Relaxed structures: Fm-3m Al(110) on Cmc21 Bi2SiO5(100)

8 cells of Al(110) on 3 of Bi2SiO5(100), with [1-10] along [010]; the film is strained by +0.1% and −2.8% in the plane and +1.4% along its normal. The learned potential PET-MAD placed the film on the substrate, for up to three pairs of terminations. DFT then relaxed up to 6 Å on each side of the interface, with the rest of the substrate held and the rest of the film rigid, and the same atoms of each slab alone.

The interface (Al72Bi36O90Si18), relaxed in r2SCAN+rVV10:
216
Lattice="0 5.467 0 -15.9303 0 0 0 0 50.4" pbc="T T F"
O -11.598 0.545 7.349
O -6.288 0.545 7.349
O -0.978 0.545 7.349
O -14.254 4.925 7.349
O -8.944 4.925 7.349
O -3.634 4.925 7.349
Bi -13.354 0.997 8.338
Bi -8.044 0.997 8.338
Bi -2.734 0.997 8.338
Bi -10.701 4.471 8.336
Bi -5.391 4.471 8.336
Bi -0.081 4.471 8.336
O -15.433 0.622 9.773
O -10.123 0.622 9.773
O -4.813 0.622 9.773
O -12.776 4.851 9.776
O -7.466 4.851 9.776
O -2.156 4.851 9.776
O -11.79 2.574 10.68
O -6.48 2.574 10.68
O -1.17 2.574 10.68
O -14.447 2.9 10.68
O -9.136 2.9 10.68
O -3.826 2.9 10.68
Si -15.662 1.761 10.891
Si -10.352 1.761 10.891
Si -5.041 1.761 10.891
Si -13.007 3.71 10.892
Si -7.697 3.71 10.892
Si -2.386 3.71 10.892
O -15.591 1.185 12.398
O -10.281 1.185 12.398
O -4.971 1.185 12.398
O -12.936 4.289 12.395
O -7.626 4.289 12.395
O -2.316 4.289 12.395
Bi -13.254 1.211 13.41
Bi -7.944 1.211 13.41
Bi -2.634 1.211 13.41
Bi -15.909 4.256 13.41
Bi -10.599 4.256 13.41
Bi -5.289 4.256 13.41
O -11.825 0.052 14.693
O -6.514 0.052 14.693
O -1.204 0.052 14.693
O -14.48 2.681 14.705
O -9.17 2.681 14.705
O -3.86 2.681 14.705
O -11.825 2.786 14.705
O -6.514 2.786 14.705
O -1.204 2.786 14.705
O -14.48 5.415 14.693
O -9.17 5.415 14.693
O -3.86 5.415 14.693
Bi -15.909 1.523 15.988
Bi -10.599 1.523 15.988
Bi -5.289 1.523 15.988
Bi -13.254 3.944 15.988
Bi -7.944 3.944 15.988
Bi -2.634 3.944 15.988
O -12.883 1.783 17.093
O -7.573 1.783 17.093
O -2.263 1.783 17.093
O -15.538 3.684 17.093
O -10.228 3.684 17.093
O -4.918 3.684 17.093
O -14.409 0.13 18.483
O -9.098 0.13 18.483
O -3.788 0.13 18.483
Si -12.992 0.979 18.483
Si -7.682 0.979 18.483
Si -2.372 0.979 18.483
Si -15.647 4.488 18.483
Si -10.337 4.488 18.483
Si -5.027 4.488 18.483
O -11.753 5.337 18.483
O -6.443 5.337 18.483
O -1.133 5.337 18.483
O -12.883 1.783 19.872
O -7.573 1.783 19.872
O -2.263 1.783 19.872
O -15.538 3.684 19.872
O -10.228 3.684 19.872
O -4.918 3.684 19.872
Bi -15.909 1.523 20.978
Bi -10.599 1.523 20.978
Bi -5.289 1.523 20.978
Bi -13.254 3.944 20.978
Bi -7.944 3.944 20.978
Bi -2.634 3.944 20.978
O -11.825 0.052 22.272
O -6.514 0.052 22.272
O -1.204 0.052 22.272
O -14.48 2.681 22.26
O -9.17 2.681 22.26
O -3.86 2.681 22.26
O -11.825 2.786 22.26
O -6.514 2.786 22.26
O -1.204 2.786 22.26
O -14.48 5.415 22.272
O -9.17 5.415 22.272
O -3.86 5.415 22.272
Bi -13.254 1.211 23.555
Bi -7.944 1.211 23.555
Bi -2.634 1.211 23.555
Bi -15.909 4.256 23.555
Bi -10.599 4.256 23.555
Bi -5.289 4.256 23.555
O -10.309 1.2 24.545
O -12.894 4.4 24.577
O -2.342 4.46 24.552
O -15.637 0.886 24.664
O -7.558 4.498 24.683
O -4.923 0.965 24.764
Si -15.703 1.729 26.022
Si -10.332 1.858 26.016
O -14.396 2.713 25.997
O -1.143 2.662 26.02
Si -13.044 3.691 26.02
Si -2.395 3.747 25.986
Si -5.028 1.803 26.13
O -3.798 2.91 26.145
Si -7.646 3.784 26.127
O -6.437 2.636 26.193
O -11.728 2.713 26.219
O -9.063 2.936 26.172
O -10.108 0.771 27.191
O -13.32 4.686 27.247
O -2.247 4.674 27.278
O -15.822 0.94 27.435
O -7.448 4.717 27.434
O -4.816 1.014 27.542
Bi -15.204 4.412 28.339
Bi -2.164 0.978 28.415
Bi -8.545 1.252 28.54
Bi -5.355 4.759 28.695
Bi -10.688 3.458 29.226
Bi -13.353 1.962 29.419
O -3.502 5.301 29.744
O -0.953 5.342 29.79
O -9.114 5.217 29.878
O -13.992 5.258 29.881
O -6.226 0.596 30.342
Al -2.241 4.973 31.004
Al -6.129 2.144 31.468
Al -9.748 5.13 31.503
Al -14.26 5.115 31.64
O -11.028 0.895 31.664
Al -6.308 4.862 31.718
Al -2.23 2.338 31.764
Al -10.21 2.504 31.841
Al -14.241 2.419 31.943
Al -4.171 0.936 33.043
Al -4.181 3.71 32.986
Al -12.198 0.938 33.07
Al -0.299 0.982 33.089
Al -0.302 3.785 33.078
Al -8.117 1.049 33.196
Al -8.203 3.726 33.181
Al -12.244 3.715 33.275
Al -6.149 2.372 34.468
Al -2.263 2.375 34.532
Al -6.186 5.089 34.541
Al -2.272 5.102 34.54
Al -14.231 2.369 34.627
Al -10.207 2.367 34.61
Al -14.23 5.113 34.602
Al -10.189 5.098 34.598
Al -4.238 1.014 35.94
Al -12.206 1.007 35.963
Al -8.18 1.016 35.973
Al -0.294 1.015 35.961
Al -12.206 3.732 36.014
Al -8.187 3.738 35.963
Al -4.233 3.739 35.953
Al -0.286 3.732 35.961
Al -14.192 2.376 37.409
Al -10.21 2.376 37.409
Al -6.227 2.376 37.409
Al -2.245 2.376 37.409
Al -14.192 5.11 37.409
Al -10.21 5.11 37.409
Al -6.227 5.11 37.409
Al -2.245 5.11 37.409
Al -12.202 1.006 38.862
Al -8.22 1.006 38.862
Al -4.237 1.006 38.862
Al -0.255 1.006 38.862
Al -12.202 3.74 38.862
Al -8.22 3.74 38.862
Al -4.237 3.74 38.862
Al -0.255 3.74 38.862
Al -14.191 2.371 40.249
Al -10.209 2.371 40.249
Al -6.226 2.371 40.249
Al -2.244 2.371 40.249
Al -14.191 5.104 40.249
Al -10.209 5.104 40.249
Al -6.226 5.104 40.249
Al -2.244 5.104 40.249
Al -12.2 0.999 41.726
Al -8.217 0.999 41.726
Al -4.234 0.999 41.726
Al -0.252 0.999 41.726
Al -12.2 3.732 41.726
Al -8.217 3.732 41.726
Al -4.234 3.732 41.726
Al -0.252 3.732 41.726
Al -14.19 2.363 43.075
Al -10.207 2.363 43.075
Al -6.224 2.363 43.075
Al -2.242 2.363 43.075
Al -14.19 5.096 43.075
Al -10.207 5.096 43.075
Al -6.224 5.096 43.075
Al -2.242 5.096 43.075

The strained slab of Fm-3m Al(110) alone (Al72), relaxed in r2SCAN+rVV10:
72
Lattice="0 5.467 0 -15.9303 0 0 0 0 25.6" pbc="T T F"
Al -14.259 2.454 7.138
Al -10.276 2.454 7.138
Al -6.294 2.454 7.138
Al -2.311 2.454 7.138
Al -14.259 5.187 7.138
Al -10.276 5.187 7.138
Al -6.294 5.187 7.138
Al -2.311 5.187 7.138
Al -12.267 1.088 8.481
Al -8.285 1.088 8.482
Al -4.302 1.088 8.481
Al -0.32 1.088 8.481
Al -12.267 3.822 8.481
Al -8.285 3.822 8.482
Al -4.302 3.822 8.481
Al -0.32 3.822 8.481
Al -14.258 2.457 9.935
Al -10.276 2.457 9.935
Al -6.293 2.457 9.935
Al -2.311 2.457 9.935
Al -14.258 5.191 9.935
Al -10.276 5.191 9.935
Al -6.293 5.191 9.935
Al -2.311 5.191 9.935
Al -12.267 1.093 11.324
Al -8.285 1.093 11.324
Al -4.302 1.093 11.324
Al -0.319 1.093 11.324
Al -12.267 3.827 11.324
Al -8.285 3.827 11.324
Al -4.302 3.827 11.324
Al -0.319 3.827 11.324
Al -14.258 2.463 12.795
Al -10.276 2.463 12.795
Al -6.293 2.463 12.795
Al -2.311 2.463 12.795
Al -14.258 5.197 12.795
Al -10.276 5.197 12.795
Al -6.293 5.197 12.795
Al -2.311 5.197 12.795
Al -12.268 1.094 14.248
Al -8.286 1.094 14.248
Al -4.303 1.094 14.248
Al -0.321 1.094 14.248
Al -12.268 3.827 14.248
Al -8.286 3.827 14.248
Al -4.303 3.827 14.248
Al -0.321 3.827 14.248
Al -14.257 2.458 15.635
Al -10.275 2.458 15.635
Al -6.292 2.458 15.635
Al -2.31 2.458 15.635
Al -14.257 5.192 15.635
Al -10.275 5.192 15.635
Al -6.292 5.192 15.635
Al -2.31 5.192 15.635
Al -12.266 1.086 17.112
Al -8.283 1.086 17.112
Al -4.3 1.086 17.112
Al -0.318 1.086 17.112
Al -12.266 3.819 17.112
Al -8.283 3.819 17.112
Al -4.3 3.819 17.112
Al -0.318 3.819 17.112
Al -14.256 2.45 18.46
Al -10.273 2.45 18.46
Al -6.29 2.45 18.46
Al -2.308 2.45 18.46
Al -14.256 5.183 18.46
Al -10.273 5.183 18.46
Al -6.29 5.183 18.46
Al -2.308 5.183 18.46
